Relaxed structures from a DFT study of ClF3 adsorbed on Ru(0001), with a full layer of H in fcc hollows

They can include metastable forms and reference structures, such as a clean host or a free molecule. Learned potentials proposed many of the starting structures, and made any amorphous part.

A slab (ClF3H16Ru64), relaxed in r2SCAN+rVV10 with the first 32 atoms held:
84
Lattice="10.788 0 0 -5.394 9.3427 0 0 0 28" pbc="T T F"
Ru 0 1.557 5
Ru 2.697 1.557 5
Ru 5.394 1.557 5
Ru 8.091 1.557 5
Ru -1.349 3.893 5
Ru 1.349 3.893 5
Ru 4.045 3.893 5
Ru 6.743 3.893 5
Ru -2.697 6.229 5
Ru 0 6.229 5
Ru 2.697 6.229 5
Ru 5.394 6.229 5
Ru -4.045 8.564 5
Ru -1.349 8.564 5
Ru 1.349 8.564 5
Ru 4.045 8.564 5
Ru 1.349 0.779 7.126
Ru 4.045 0.779 7.126
Ru 6.743 0.779 7.126
Ru 9.44 0.779 7.126
Ru 0 3.114 7.126
Ru 2.697 3.114 7.126
Ru 5.394 3.114 7.126
Ru 8.091 3.114 7.126
Ru -1.349 5.45 7.126
Ru 1.349 5.45 7.126
Ru 4.045 5.45 7.126
Ru 6.743 5.45 7.126
Ru -2.697 7.786 7.126
Ru 0 7.786 7.126
Ru 2.697 7.786 7.126
Ru 5.394 7.786 7.126
Ru 2.699 1.549 9.239
Ru 0.008 1.557 9.248
Ru 5.399 1.556 9.226
Ru 8.1 1.555 9.233
Ru 1.347 3.886 9.25
Ru 4.048 3.894 9.213
Ru 6.751 3.895 9.221
Ru -2.691 6.227 9.226
Ru 0.006 6.225 9.235
Ru 2.702 6.226 9.224
Ru 5.4 6.224 9.232
Ru -4.043 8.57 9.235
Ru -1.347 8.563 9.232
Ru 1.353 8.559 9.227
Ru 4.055 8.562 9.221
Ru -1.341 3.889 9.25
Ru 4.068 0.776 11.333
Ru 6.735 0.774 11.326
Ru 9.409 0.767 11.329
Ru 2.767 3.143 11.312
Ru 5.397 3.118 11.325
Ru 8.11 3.103 11.342
Ru 4.045 5.448 11.33
Ru 6.755 5.445 11.328
Ru -1.347 5.457 11.341
Ru 1.361 5.459 11.339
Ru -2.689 7.771 11.327
Ru 0.009 7.785 11.334
Ru 2.702 7.776 11.329
Ru 5.395 7.767 11.327
Ru 1.344 0.762 11.443
Ru -0.01 3.117 11.386
H 1.523 2.347 12.205
H -2.641 9.337 12.337
H 5.321 9.282 12.322
H 9.156 2.169 12.416
H 4.061 2.323 12.381
H 6.737 2.357 12.351
H -2.662 4.645 12.385
H 2.675 4.65 12.39
H 5.413 4.67 12.361
H 0.004 4.874 12.358
H -1.345 7.01 12.37
H 1.367 7.011 12.374
H 4.059 7 12.369
H 6.741 7.006 12.369
H 0.005 9.336 12.378
H 2.698 9.325 12.364
F 0.051 2.995 13.476
Cl 1.014 1.105 14.093
F -3.686 8.972 14.467
F 0.823 1.323 15.974

A slab (ClF3H16Ru64), relaxed in r2SCAN+rVV10 with the first 32 atoms held:
84
Lattice="10.788 0 0 -5.394 9.3427 0 0 0 28" pbc="T T F"
Ru 0 1.557 5
Ru 2.697 1.557 5
Ru 5.394 1.557 5
Ru 8.091 1.557 5
Ru -1.349 3.893 5
Ru 1.349 3.893 5
Ru 4.045 3.893 5
Ru 6.743 3.893 5
Ru -2.697 6.229 5
Ru 0 6.229 5
Ru 2.697 6.229 5
Ru 5.394 6.229 5
Ru -4.045 8.564 5
Ru -1.349 8.564 5
Ru 1.349 8.564 5
Ru 4.045 8.564 5
Ru 1.349 0.779 7.126
Ru 4.045 0.779 7.126
Ru 6.743 0.779 7.126
Ru 9.44 0.779 7.126
Ru 0 3.114 7.126
Ru 2.697 3.114 7.126
Ru 5.394 3.114 7.126
Ru 8.091 3.114 7.126
Ru -1.349 5.45 7.126
Ru 1.349 5.45 7.126
Ru 4.045 5.45 7.126
Ru 6.743 5.45 7.126
Ru -2.697 7.786 7.126
Ru 0 7.786 7.126
Ru 2.697 7.786 7.126
Ru 5.394 7.786 7.126
Ru 0.005 1.554 9.236
Ru 2.701 1.556 9.237
Ru 5.399 1.555 9.235
Ru 8.097 1.555 9.232
Ru -1.343 3.889 9.232
Ru 1.356 3.891 9.232
Ru 4.051 3.891 9.23
Ru 6.747 3.891 9.228
Ru -2.693 6.226 9.235
Ru 0.004 6.226 9.229
Ru 2.703 6.226 9.231
Ru 5.399 6.224 9.229
Ru -4.041 8.562 9.236
Ru -1.345 8.562 9.229
Ru 1.353 8.562 9.23
Ru 4.05 8.559 9.232
Ru 1.356 0.774 11.343
Ru 4.051 0.779 11.339
Ru 6.752 0.773 11.336
Ru 9.448 0.772 11.338
Ru 0.011 3.11 11.338
Ru 2.702 3.1 11.334
Ru 5.406 3.101 11.331
Ru 8.099 3.11 11.336
Ru -1.339 5.445 11.336
Ru 1.346 5.447 11.333
Ru 6.76 5.447 11.331
Ru -2.694 7.781 11.339
Ru 0.007 7.781 11.335
Ru 2.701 7.789 11.335
Ru 5.407 7.787 11.334
Ru 4.056 5.443 11.371
H 2.687 4.7 12.331
H 4.024 7.002 12.339
H 0.009 0.001 12.377
H -1.339 2.331 12.371
H 1.349 2.325 12.377
H 4.074 2.321 12.372
H 6.753 2.329 12.373
H -2.687 4.666 12.373
H 0.015 4.668 12.377
H 5.404 4.666 12.351
H -4.023 6.993 12.372
H -1.336 7.004 12.369
H 1.358 7.002 12.371
H -2.687 9.338 12.376
H 0.009 9.333 12.368
H 2.706 9.332 12.377
F 3.207 3.817 14.487
Cl 4.143 5.317 14.455
F 5.086 6.804 14.527
F 4.094 5.323 16.173

A slab (ClF3H16Ru64), relaxed in r2SCAN+rVV10 with the first 32 atoms held:
84
Lattice="10.788 0 0 -5.394 9.3427 0 0 0 28" pbc="T T F"
Ru 0 1.557 5
Ru 2.697 1.557 5
Ru 5.394 1.557 5
Ru 8.091 1.557 5
Ru -1.349 3.893 5
Ru 1.349 3.893 5
Ru 4.045 3.893 5
Ru 6.743 3.893 5
Ru -2.697 6.229 5
Ru 0 6.229 5
Ru 2.697 6.229 5
Ru 5.394 6.229 5
Ru -4.045 8.564 5
Ru -1.349 8.564 5
Ru 1.349 8.564 5
Ru 4.045 8.564 5
Ru 1.349 0.779 7.126
Ru 4.045 0.779 7.126
Ru 6.743 0.779 7.126
Ru 9.44 0.779 7.126
Ru 0 3.114 7.126
Ru 2.697 3.114 7.126
Ru 5.394 3.114 7.126
Ru 8.091 3.114 7.126
Ru -1.349 5.45 7.126
Ru 1.349 5.45 7.126
Ru 4.045 5.45 7.126
Ru 6.743 5.45 7.126
Ru -2.697 7.786 7.126
Ru 0 7.786 7.126
Ru 2.697 7.786 7.126
Ru 5.394 7.786 7.126
Ru 0.009 1.558 9.228
Ru 8.094 1.559 9.227
Ru -1.347 3.897 9.218
Ru 1.352 3.893 9.231
Ru -2.691 6.226 9.229
Ru -0.006 6.221 9.216
Ru 2.701 6.222 9.224
Ru 5.4 6.224 9.221
Ru -4.04 8.558 9.221
Ru -1.35 8.576 9.248
Ru 1.348 8.557 9.22
Ru 4.052 8.561 9.223
Ru 2.704 1.556 9.263
Ru 5.403 1.558 9.251
Ru 4.051 3.886 9.271
Ru 6.737 3.891 9.251
Ru 1.337 0.769 11.346
Ru 6.775 0.771 11.324
Ru 9.445 0.767 11.318
Ru 0 3.108 11.336
Ru 8.081 3.105 11.337
Ru -1.339 5.443 11.325
Ru 1.357 5.45 11.334
Ru 4.045 5.477 11.344
Ru 6.733 5.451 11.34
Ru -2.7 7.788 11.34
Ru -0.004 7.791 11.327
Ru 2.703 7.787 11.319
Ru 5.403 7.787 11.328
Ru 4.063 0.701 11.368
Ru 5.447 3.121 11.396
Ru 2.626 3.157 11.354
H 3.993 2.315 12.027
H -1.348 2.373 12.348
H 1.322 7 12.347
H 0.978 2.1 12.436
H 7.062 2.158 12.426
H 8.06 4.65 12.372
H 0.032 4.654 12.383
H 5.378 4.862 12.379
H 2.712 5.13 12.441
H -4.043 7.004 12.37
H -1.341 7.017 12.366
H 4.066 7.023 12.361
H 0.154 9.241 12.364
H -2.771 9.331 12.383
H 2.71 9.32 12.362
H 5.403 9.315 12.366
F 2.524 3.244 13.322
F 5.386 2.953 13.483
Cl 4.468 1.166 14.229
F -1.62 9.057 14.754

A slab (ClF3H16Ru64), relaxed in r2SCAN+rVV10 with the first 32 atoms held:
84
Lattice="10.788 0 0 -5.394 9.3427 0 0 0 28" pbc="T T F"
Ru 0 1.557 5
Ru 2.697 1.557 5
Ru 5.394 1.557 5
Ru 8.091 1.557 5
Ru -1.349 3.893 5
Ru 1.349 3.893 5
Ru 4.045 3.893 5
Ru 6.743 3.893 5
Ru -2.697 6.229 5
Ru 0 6.229 5
Ru 2.697 6.229 5
Ru 5.394 6.229 5
Ru -4.045 8.564 5
Ru -1.349 8.564 5
Ru 1.349 8.564 5
Ru 4.045 8.564 5
Ru 1.349 0.779 7.126
Ru 4.045 0.779 7.126
Ru 6.743 0.779 7.126
Ru 9.44 0.779 7.126
Ru 0 3.114 7.126
Ru 2.697 3.114 7.126
Ru 5.394 3.114 7.126
Ru 8.091 3.114 7.126
Ru -1.349 5.45 7.126
Ru 1.349 5.45 7.126
Ru 4.045 5.45 7.126
Ru 6.743 5.45 7.126
Ru -2.697 7.786 7.126
Ru 0 7.786 7.126
Ru 2.697 7.786 7.126
Ru 5.394 7.786 7.126
Ru 5.398 1.556 9.237
Ru 8.092 1.557 9.212
Ru 1.353 3.886 9.244
Ru 6.742 3.889 9.217
Ru -2.693 6.235 9.243
Ru 0.004 6.224 9.223
Ru 2.708 6.226 9.221
Ru 5.4 6.221 9.216
Ru -4.04 8.574 9.241
Ru -1.34 8.56 9.224
Ru 1.354 8.566 9.225
Ru 4.05 8.561 9.22
Ru 0.009 1.559 9.26
Ru 2.701 1.559 9.263
Ru -1.334 3.886 9.261
Ru 4.037 3.878 9.262
Ru 1.362 0.738 11.31
Ru 6.771 0.777 11.324
Ru 9.428 0.762 11.327
Ru 5.454 3.135 11.323
Ru 8.085 3.105 11.326
Ru -1.331 5.444 11.344
Ru 6.739 5.446 11.322
Ru 1.342 5.472 11.317
Ru 4.064 5.454 11.334
Ru -2.682 7.754 11.296
Ru -0.002 7.77 11.318
Ru 2.707 7.773 11.329
Ru 5.384 7.775 11.324
Ru 4.029 0.735 11.426
Ru 0.046 3.088 11.368
Ru 2.666 3.124 11.388
H 4.124 2.349 12.221
H 9.319 2.26 12.333
H 2.714 4.854 12.321
H 0.087 9.315 12.322
H 6.738 2.307 12.389
H -2.654 4.653 12.368
H 5.37 4.668 12.384
H 0.01 4.864 12.373
H -4.051 7.025 12.354
H -1.334 7.019 12.379
H 1.356 7.014 12.356
H 4.06 6.986 12.373
H 5.085 9.201 12.391
H 2.699 9.338 12.365
H 3.174 0.458 13.018
H 3.993 0.643 13.183
F 1.511 0.435 13.288
F 0.342 2.918 13.436
Cl 2.295 3.094 13.966
F 3.941 3.281 14.44

A slab (ClF3H16Ru64), relaxed in rev-vdW-DF2 with the first 32 atoms held:
84
Lattice="10.8452 0 0 -5.4226 9.3922 0 0 0 28.1484" pbc="T T F"
Ru 0 1.565 5.027
Ru 2.711 1.565 5.027
Ru 5.423 1.565 5.027
Ru 8.134 1.565 5.027
Ru -1.356 3.914 5.027
Ru 1.356 3.914 5.027
Ru 4.066 3.914 5.027
Ru 6.779 3.914 5.027
Ru -2.711 6.262 5.027
Ru 0 6.262 5.027
Ru 2.711 6.262 5.027
Ru 5.423 6.262 5.027
Ru -4.066 8.609 5.027
Ru -1.356 8.609 5.027
Ru 1.356 8.609 5.027
Ru 4.066 8.609 5.027
Ru 1.356 0.783 7.164
Ru 4.066 0.783 7.164
Ru 6.779 0.783 7.164
Ru 9.49 0.783 7.164
Ru 0 3.131 7.164
Ru 2.711 3.131 7.164
Ru 5.423 3.131 7.164
Ru 8.134 3.131 7.164
Ru -1.356 5.479 7.164
Ru 1.356 5.479 7.164
Ru 4.066 5.479 7.164
Ru 6.779 5.479 7.164
Ru -2.711 7.827 7.164
Ru 0 7.827 7.164
Ru 2.711 7.827 7.164
Ru 5.423 7.827 7.164
Ru 0.006 1.562 9.278
Ru 2.716 1.562 9.281
Ru 5.429 1.563 9.275
Ru 8.139 1.563 9.283
Ru -1.349 3.91 9.283
Ru 1.359 3.907 9.281
Ru 4.073 3.912 9.278
Ru 6.784 3.911 9.277
Ru -2.706 6.262 9.286
Ru 0.005 6.26 9.282
Ru 2.715 6.258 9.281
Ru 5.426 6.258 9.284
Ru -4.061 8.609 9.28
Ru -1.352 8.606 9.282
Ru 1.359 8.606 9.279
Ru 4.073 8.608 9.275
Ru 1.359 0.775 11.438
Ru 4.084 0.781 11.39
Ru 6.782 0.779 11.394
Ru 9.485 0.779 11.388
Ru 0.001 3.133 11.393
Ru 2.723 3.134 11.392
Ru 5.428 3.127 11.393
Ru 8.143 3.126 11.397
Ru -1.35 5.475 11.399
Ru 1.362 5.474 11.396
Ru 4.071 5.473 11.397
Ru 6.784 5.48 11.396
Ru -2.702 7.815 11.394
Ru 0.005 7.822 11.398
Ru 2.719 7.823 11.393
Ru 5.423 7.812 11.389
H 2.75 0.036 12.396
H 4.072 2.341 12.44
H 6.787 2.346 12.437
H 9.482 2.333 12.438
H 1.393 2.355 12.404
H -2.704 4.691 12.441
H 0.006 4.699 12.441
H 2.715 4.687 12.445
H 5.432 4.688 12.438
H -1.334 7.032 12.443
H 1.364 7.039 12.438
H 4.074 7.04 12.442
H 6.761 7.026 12.438
H 0.001 9.385 12.444
H 2.718 9.391 12.44
H 5.416 9.386 12.418
F -3.23 8.452 14.427
Cl 1.267 0.619 14.457
F 0.333 2.155 14.514
F 1.331 0.605 16.249

A slab (ClF3H16Ru64), relaxed in vdW-DF2 with the first 32 atoms held:
84
Lattice="11.1785 0 0 -5.5893 9.6809 0 0 0 29.0136" pbc="T T F"
Ru 0 1.613 5.181
Ru 2.795 1.613 5.181
Ru 5.589 1.613 5.181
Ru 8.384 1.613 5.181
Ru -1.398 4.034 5.181
Ru 1.398 4.034 5.181
Ru 4.191 4.034 5.181
Ru 6.987 4.034 5.181
Ru -2.795 6.455 5.181
Ru 0 6.455 5.181
Ru 2.795 6.455 5.181
Ru 5.589 6.455 5.181
Ru -4.191 8.874 5.181
Ru -1.398 8.874 5.181
Ru 1.398 8.874 5.181
Ru 4.191 8.874 5.181
Ru 1.398 0.807 7.384
Ru 4.191 0.807 7.384
Ru 6.987 0.807 7.384
Ru 9.782 0.807 7.384
Ru 0 3.227 7.384
Ru 2.795 3.227 7.384
Ru 5.589 3.227 7.384
Ru 8.384 3.227 7.384
Ru -1.398 5.647 7.384
Ru 1.398 5.647 7.384
Ru 4.191 5.647 7.384
Ru 6.987 5.647 7.384
Ru -2.795 8.068 7.384
Ru 0 8.068 7.384
Ru 2.795 8.068 7.384
Ru 5.589 8.068 7.384
Ru 5.595 1.612 9.546
Ru 0.01 1.605 9.569
Ru 2.795 1.61 9.573
Ru 8.393 1.616 9.562
Ru -1.391 4.034 9.559
Ru 1.401 4.026 9.565
Ru 4.2 4.032 9.561
Ru 6.995 4.032 9.552
Ru -2.788 6.457 9.589
Ru 0.006 6.454 9.569
Ru 2.799 6.452 9.562
Ru 5.598 6.453 9.567
Ru -4.183 8.873 9.582
Ru -1.397 8.864 9.586
Ru 1.4 8.872 9.552
Ru 4.199 8.878 9.555
Ru 6.986 0.805 11.732
Ru 9.775 0.808 11.735
Ru 4.273 0.851 11.718
Ru -0.007 3.237 11.74
Ru 2.813 3.237 11.743
Ru 5.595 3.224 11.739
Ru 8.394 3.233 11.739
Ru -1.384 5.635 11.747
Ru 1.406 5.643 11.744
Ru 4.184 5.631 11.736
Ru 5.578 8.03 11.74
Ru 0.028 8.062 11.746
Ru 2.79 8.07 11.737
Ru 1.378 0.805 11.841
Ru 6.987 5.665 11.757
Ru -2.798 8.048 11.8
H 2.886 0.163 12.565
H 1.409 2.47 12.724
H -1.235 7.174 12.738
H 5.496 9.641 12.718
H 8.383 0.009 12.757
H 4.199 2.43 12.781
H 7 2.429 12.751
H 9.782 2.412 12.768
H 0.009 4.838 12.769
H 2.795 4.838 12.774
H 5.606 4.811 12.75
H -2.794 4.87 12.774
H 1.416 7.258 12.772
H 4.17 7.272 12.75
H -0.011 9.661 12.783
H 6.635 7.04 12.85
F -2.924 8.173 13.948
Cl 1.551 0.327 14.646
F 0.63 1.769 15.047
F -3.861 9.647 16.654

A slab (ClF3H16Ru64), relaxed in rev-vdW-DF2 with the first 32 atoms held:
84
Lattice="10.8452 0 0 -5.4226 9.3922 0 0 0 28.1484" pbc="T T F"
Ru 0 1.565 5.027
Ru 2.711 1.565 5.027
Ru 5.423 1.565 5.027
Ru 8.134 1.565 5.027
Ru -1.356 3.914 5.027
Ru 1.356 3.914 5.027
Ru 4.066 3.914 5.027
Ru 6.779 3.914 5.027
Ru -2.711 6.262 5.027
Ru 0 6.262 5.027
Ru 2.711 6.262 5.027
Ru 5.423 6.262 5.027
Ru -4.066 8.609 5.027
Ru -1.356 8.609 5.027
Ru 1.356 8.609 5.027
Ru 4.066 8.609 5.027
Ru 1.356 0.783 7.164
Ru 4.066 0.783 7.164
Ru 6.779 0.783 7.164
Ru 9.49 0.783 7.164
Ru 0 3.131 7.164
Ru 2.711 3.131 7.164
Ru 5.423 3.131 7.164
Ru 8.134 3.131 7.164
Ru -1.356 5.479 7.164
Ru 1.356 5.479 7.164
Ru 4.066 5.479 7.164
Ru 6.779 5.479 7.164
Ru -2.711 7.827 7.164
Ru 0 7.827 7.164
Ru 2.711 7.827 7.164
Ru 5.423 7.827 7.164
Ru 0.009 1.567 9.309
Ru 2.715 1.567 9.313
Ru 5.426 1.564 9.287
Ru 8.135 1.565 9.262
Ru -1.341 3.905 9.309
Ru 1.36 3.906 9.292
Ru 4.058 3.899 9.309
Ru 6.779 3.91 9.267
Ru -2.707 6.268 9.289
Ru 0.004 6.257 9.271
Ru 2.723 6.259 9.268
Ru 5.429 6.253 9.265
Ru -4.062 8.619 9.288
Ru -1.347 8.605 9.273
Ru 1.361 8.611 9.273
Ru 4.072 8.606 9.268
Ru 1.368 0.743 11.371
Ru 6.804 0.78 11.384
Ru 9.483 0.766 11.387
Ru 0.041 3.107 11.422
Ru 2.683 3.142 11.447
Ru 8.13 3.121 11.386
Ru 5.476 3.15 11.383
Ru -1.338 5.472 11.402
Ru 1.35 5.498 11.376
Ru 4.083 5.482 11.393
Ru 6.777 5.473 11.381
Ru -2.699 7.794 11.354
Ru 0 7.814 11.377
Ru 2.719 7.816 11.387
Ru 5.415 7.818 11.383
Ru 4.053 0.741 11.476
H 4.145 2.363 12.304
H 9.364 2.265 12.412
H -2.67 4.677 12.437
H 2.724 4.885 12.399
H 1.362 7.049 12.423
H 4.08 7.023 12.438
H -4.072 7.061 12.423
H -1.343 7.057 12.443
H 0.095 9.36 12.398
H 2.713 9.389 12.431
H 6.773 2.32 12.454
H 5.4 4.694 12.45
H 0.011 4.912 12.451
H 5.1 9.237 12.474
H 3.172 0.46 13.09
H 4.005 0.621 13.254
F 1.52 0.44 13.366
F 0.327 2.965 13.518
Cl 2.297 3.12 14.04
F 3.967 3.286 14.542

A slab (ClF3H16Ru64), relaxed in vdW-DF2 with the first 32 atoms held:
84
Lattice="11.1785 0 0 -5.5893 9.6809 0 0 0 29.0136" pbc="T T F"
Ru 0 1.613 5.181
Ru 2.795 1.613 5.181
Ru 5.589 1.613 5.181
Ru 8.384 1.613 5.181
Ru -1.398 4.034 5.181
Ru 1.398 4.034 5.181
Ru 4.191 4.034 5.181
Ru 6.987 4.034 5.181
Ru -2.795 6.455 5.181
Ru 0 6.455 5.181
Ru 2.795 6.455 5.181
Ru 5.589 6.455 5.181
Ru -4.191 8.874 5.181
Ru -1.398 8.874 5.181
Ru 1.398 8.874 5.181
Ru 4.191 8.874 5.181
Ru 1.398 0.807 7.384
Ru 4.191 0.807 7.384
Ru 6.987 0.807 7.384
Ru 9.782 0.807 7.384
Ru 0 3.227 7.384
Ru 2.795 3.227 7.384
Ru 5.589 3.227 7.384
Ru 8.384 3.227 7.384
Ru -1.398 5.647 7.384
Ru 1.398 5.647 7.384
Ru 4.191 5.647 7.384
Ru 6.987 5.647 7.384
Ru -2.795 8.068 7.384
Ru 0 8.068 7.384
Ru 2.795 8.068 7.384
Ru 5.589 8.068 7.384
Ru 6.988 4.033 9.546
Ru -1.387 8.865 9.543
Ru 0.009 1.616 9.605
Ru 2.801 1.619 9.55
Ru 5.591 1.608 9.596
Ru 8.387 1.61 9.558
Ru -1.38 4.027 9.597
Ru 1.398 4.028 9.577
Ru 4.187 4.025 9.597
Ru 0.002 6.447 9.561
Ru 5.596 6.449 9.557
Ru -2.79 6.454 9.594
Ru 2.803 6.45 9.558
Ru -4.191 8.876 9.567
Ru 1.403 8.872 9.565
Ru 4.197 8.87 9.556
Ru 1.438 0.784 11.687
Ru 4.154 0.777 11.722
Ru 9.766 0.784 11.742
Ru 5.634 3.24 11.746
Ru 8.362 3.224 11.738
Ru 6.979 5.626 11.742
Ru 1.393 5.661 11.735
Ru 4.213 5.655 11.748
Ru -2.779 8.072 11.725
Ru 0.01 8.058 11.734
Ru 2.806 8.062 11.749
Ru 5.57 8.057 11.737
Ru 7.006 0.799 11.752
Ru 0.056 3.194 11.79
Ru 2.775 3.222 11.768
Ru -1.377 5.646 11.764
H 11.158 0.003 12.729
H 4.276 2.401 12.652
H 9.643 2.362 12.704
H 2.806 4.941 12.715
H 6.973 7.249 12.726
H 0.017 9.677 12.725
H 6.983 2.394 12.79
H -2.766 4.838 12.769
H 5.565 4.836 12.793
H 0.006 4.98 12.762
H -1.377 7.25 12.762
H 1.404 7.275 12.761
H 4.197 7.264 12.785
H 2.794 9.657 12.785
F 2.782 0.059 13.395
F 0.365 2.874 13.906
Cl 2.396 3.002 14.592
F 4.093 3.125 15.121
H 4.503 0.007 15.355
H -0.452 9.509 15.684
